Relaxed crystal structures

HfTiB4 (P6/mmm), relaxed in r2SCAN:
{"group": "P6/mmm", "cell": {"a": 3.083, "c": 13.408}, "sites": [["Hf", "2e", 0, 0, 0.131], ["Ti", "2e", 0, 0, 0.381], ["B", "2c", "1/3", "2/3", 0], ["B", "4h", "1/3", "2/3", 0.2622], ["B", "2d", "1/3", "2/3", 0.5]]}

Hf2TiB4N (R-3m), relaxed in r2SCAN:
{"group": "R-3m", "cell": {"a": 3.101, "c": 28.313}, "sites": [["N", "3a", 0, 0, 0], ["Ti", "3b", 0, 0, 0.5], ["Hf", "6c", 0, 0, 0.3825], ["B", "6c", 0, 0, 0.2241], ["B", "6c", 0, 0, 0.1114]]}

MgHf2TiN4 (R-3m), relaxed in r2SCAN:
{"group": "R-3m", "cell": {"a": 3.151, "c": 30.394}, "sites": [["Mg", "3a", 0, 0, 0], ["Ti", "3b", 0, 0, 0.5], ["Hf", "6c", 0, 0, 0.249], ["N", "6c", 0, 0, 0.3774], ["N", "6c", 0, 0, 0.1263]]}

HfTiBe2Si2 (P-3m1), relaxed in r2SCAN:
{"group": "P-3m1", "cell": {"a": 3.674, "c": 6.833}, "sites": [["Hf", "1a", 0, 0, 0], ["Ti", "1b", 0, 0, 0.5], ["Si", "2d", "1/3", "2/3", 0.2625], ["Be", "2d", "1/3", "2/3", 0.7387]]}

Hf2TiSnB4 (P-6m2), relaxed in r2SCAN:
{"group": "P-6m2", "cell": {"a": 3.133, "c": 11.484}, "sites": [["Ti", "1a", 0, 0, 0], ["Hf", "2g", 0, 0, 0.2864], ["B", "2h", "1/3", "2/3", 0.1386], ["B", "2i", "2/3", "1/3", 0.1389], ["Sn", "1d", "1/3", "2/3", 0.5]]}

Hf2TiInB4 (P-6m2), relaxed in PBEsol:
{"group": "P-6m2", "cell": {"a": 3.123, "c": 11.453}, "sites": [["Ti", "1a", 0, 0, 0], ["Hf", "2g", 0, 0, 0.2818], ["B", "2h", "1/3", "2/3", 0.1369], ["B", "2i", "2/3", "1/3", 0.1375], ["In", "1d", "1/3", "2/3", 0.5]]}

Hf2TiSnB4 (R-3m), relaxed in PBEsol:
{"group": "R-3m", "cell": {"a": 3.12, "c": 34.307}, "sites": [["Sn", "3a", 0, 0, 0], ["Ti", "3b", 0, 0, 0.5], ["Hf", "6c", 0, 0, 0.4054], ["B", "6c", 0, 0, 0.2125], ["B", "6c", 0, 0, 0.1209]]}

Hf3Ti2SnB8 (P-6m2), relaxed in r2SCAN:
{"group": "P-6m2", "cell": {"a": 3.111, "c": 18.204}, "sites": [["Hf", "1a", 0, 0, 0], ["Ti", "2g", 0, 0, 0.1836], ["Hf", "2g", 0, 0, 0.3646], ["B", "2h", "1/3", "2/3", 0.0963], ["B", "2i", "2/3", "1/3", 0.0963], ["B", "2h", "1/3", "2/3", 0.2711], ["B", "2i", "2/3", "1/3", 0.2712], ["Sn", "1d", "1/3", "2/3", 0.5]]}

Hf3Ti2GeB8 (P-6m2), relaxed in PBEsol:
{"group": "P-6m2", "cell": {"a": 3.085, "c": 17.595}, "sites": [["Hf", "1a", 0, 0, 0], ["Ti", "2g", 0, 0, 0.1884], ["Hf", "2g", 0, 0, 0.3744], ["B", "2h", "1/3", "2/3", 0.099], ["B", "2i", "2/3", "1/3", 0.099], ["B", "2h", "1/3", "2/3", 0.278], ["B", "2i", "2/3", "1/3", 0.2785], ["Ge", "1d", "1/3", "2/3", 0.5]]}

Hf3Ti2PbB8 (P-6m2), relaxed in r2SCAN:
{"group": "P-6m2", "cell": {"a": 3.122, "c": 18.33}, "sites": [["Hf", "1a", 0, 0, 0], ["Ti", "2g", 0, 0, 0.182], ["Hf", "2g", 0, 0, 0.361], ["B", "2h", "1/3", "2/3", 0.0955], ["B", "2i", "2/3", "1/3", 0.0954], ["B", "2h", "1/3", "2/3", 0.2688], ["B", "2i", "2/3", "1/3", 0.2687], ["Pb", "1d", "1/3", "2/3", 0.5]]}

Hf3Ti2B8Sb (P-6m2), relaxed in r2SCAN:
{"group": "P-6m2", "cell": {"a": 3.127, "c": 17.969}, "sites": [["Hf", "1a", 0, 0, 0], ["Ti", "2g", 0, 0, 0.1854], ["Hf", "2g", 0, 0, 0.3684], ["B", "2h", "1/3", "2/3", 0.0973], ["B", "2i", "2/3", "1/3", 0.0972], ["B", "2h", "1/3", "2/3", 0.2738], ["B", "2i", "2/3", "1/3", 0.2738], ["Sb", "1d", "1/3", "2/3", 0.5]]}

Hf3Ti2SnB8 (P3m1), relaxed in PBEsol:
{"group": "P3m1", "cell": {"a": 3.1, "c": 18.039}, "sites": [["Sn", "1b", "1/3", "2/3", 0], ["Hf", "1a", 0, 0, 0.1356], ["Hf", "1a", 0, 0, 0.3255], ["Ti", "1a", 0, 0, 0.5089], ["Ti", "1a", 0, 0, 0.6834], ["Hf", "1a", 0, 0, 0.8643], ["B", "1b", "1/3", "2/3", 0.2292], ["B", "1c", "2/3", "1/3", 0.229], ["B", "1b", "1/3", "2/3", 0.4217], ["B", "1c", "2/3", "1/3", 0.4217], ["B", "1b", "1/3", "2/3", 0.5962], ["B", "1c", "2/3", "1/3", 0.5961], ["B", "1b", "1/3", "2/3", 0.7707], ["B", "1c", "2/3", "1/3", 0.7709]]}

Hf3Ti2B8N (P-6m2), relaxed in r2SCAN:
{"group": "P-6m2", "cell": {"a": 3.084, "c": 16.324}, "sites": [["Hf", "1a", 0, 0, 0], ["Ti", "2g", 0, 0, 0.2056], ["Hf", "2g", 0, 0, 0.4097], ["B", "2h", "1/3", "2/3", 0.1077], ["B", "2i", "2/3", "1/3", 0.1081], ["B", "2h", "1/3", "2/3", 0.3022], ["B", "2i", "2/3", "1/3", 0.3049], ["N", "1d", "1/3", "2/3", 0.5]]}

Hf3TiB4N2 (P-6m2), relaxed in PBEsol:
{"group": "P-6m2", "cell": {"a": 3.101, "c": 12.012}, "sites": [["Ti", "1a", 0, 0, 0], ["Hf", "2g", 0, 0, 0.2746], ["Hf", "1f", "2/3", "1/3", 0.5], ["B", "2h", "1/3", "2/3", 0.1293], ["B", "2i", "2/3", "1/3", 0.1317], ["N", "2h", "1/3", "2/3", 0.3878]]}
